Relaxed structures from a DFT study of gaseous HOCH2CH2OH; name: ethylene glycol

They can include metastable forms and fragments. An ion may have rearranged or come apart. Learned potentials proposed many of the starting structures.

The neutral form of the molecule with SMILES OCCO (2 C, 6 H and 2 O atoms, singlet), relaxed in ωB97X-D3(BJ):
10
pbc="F F F"
O 1.605 0.532 0.377
C 0.43 -0.105 0.841
C -0.725 0.097 -0.117
O -0.34 -0.499 -1.355
H 1.73 0.24 -0.533
H 0.187 0.334 1.812
H 0.597 -1.182 0.981
H -0.909 1.17 -0.245
H -1.631 -0.377 0.283
H -0.943 -0.21 -2.044

The cation of the molecule with SMILES OCCO (2 C, 6 H and 2 O atoms, charge +1, doublet), relaxed in ωB97X-D3(BJ):
10
pbc="F F F"
O 1.63 0.332 -0.045
C 0.698 -0.212 0.715
C -0.998 0.221 -0.011
O -1.102 -0.348 -1.197
H 1.987 -0.286 -0.703
H 0.554 0.327 1.651
H 0.618 -1.299 0.727
H -0.939 1.308 0.031
H -1.577 -0.295 0.755
H -0.871 0.251 -1.924

The neutral form of the molecule with SMILES [O]CCO (2 C, 5 H and 2 O atoms, doublet), relaxed in ωB97X-D3(BJ):
9
pbc="F F F"
O -0.868 0.906 -1.199
C -0.864 0.201 -0.026
C 0.454 -0.531 0.219
O 1.546 0.358 0.161
H -1.743 -0.457 0.057
H -0.986 0.984 0.75
H 0.557 -1.34 -0.518
H 0.449 -0.979 1.216
H 1.455 0.858 -0.659

The cation of the molecule with SMILES [O]CCO (2 C, 5 H and 2 O atoms, charge +1, singlet), relaxed in ωB97X-D3(BJ):
9
pbc="F F F"
O -1.02 1.272 -0.034
C -0.827 0.033 0.052
C 0.532 -0.503 0.004
O 1.456 0.508 -0.14
H -1.674 -0.65 0.162
H -1.956 1.547 0.009
H 0.511 -1.25 -0.815
H 0.627 -1.106 0.93
H 2.351 0.15 -0.168

The anion of the molecule with SMILES [O]CCO (2 C, 5 H and 2 O atoms, charge -1, singlet), relaxed in ωB97X-D3(BJ):
9
pbc="F F F"
O -0.619 1.315 -0.776
C -0.833 0.209 -0.018
C 0.51 -0.575 0.115
O 1.533 0.4 0.117
H -1.598 -0.498 -0.423
H -1.177 0.447 1.025
H 0.634 -1.253 -0.748
H 0.557 -1.177 1.036
H 0.993 1.131 -0.328

The neutral form of the molecule with SMILES O[CH]CO (2 C, 5 H and 2 O atoms, doublet), relaxed in ωB97X-D3(BJ):
9
pbc="F F F"
O 1.729 -0.098 0.02
C 0.557 -0.574 0.521
C -0.688 -0.197 -0.202
O -0.719 1.212 -0.454
H 1.518 0.695 -0.493
H 0.656 -1.512 1.054
H -1.568 -0.532 0.357
H -0.731 -0.653 -1.202
H -0.754 1.658 0.399

The cation of the molecule with SMILES O[CH]CO (2 C, 5 H and 2 O atoms, charge +1, singlet), relaxed in ωB97X-D3(BJ):
9
pbc="F F F"
O 1.696 -0.169 -0.114
C 0.637 -0.812 0.051
C -0.656 -0.103 0.064
O -0.345 1.242 -0.13
H 1.482 0.798 -0.219
H 0.735 -1.89 0.18
H -1.144 -0.328 1.028
H -1.283 -0.549 -0.726
H -1.123 1.811 -0.134

The anion of the molecule with SMILES O[CH]CO (2 C, 5 H and 2 O atoms, charge -1, singlet), relaxed in ωB97X-D3(BJ):
9
pbc="F F F"
O 1.281 -0.073 0.669
C 0.333 -0.92 0.54
C -0.665 -0.981 -0.398
O 0.461 2.29 -0.262
H 0.873 1.434 0.06
H 0.298 -1.734 1.301
H -1.399 -1.78 -0.353
H -0.718 -0.273 -1.222
H -0.464 2.036 -0.336
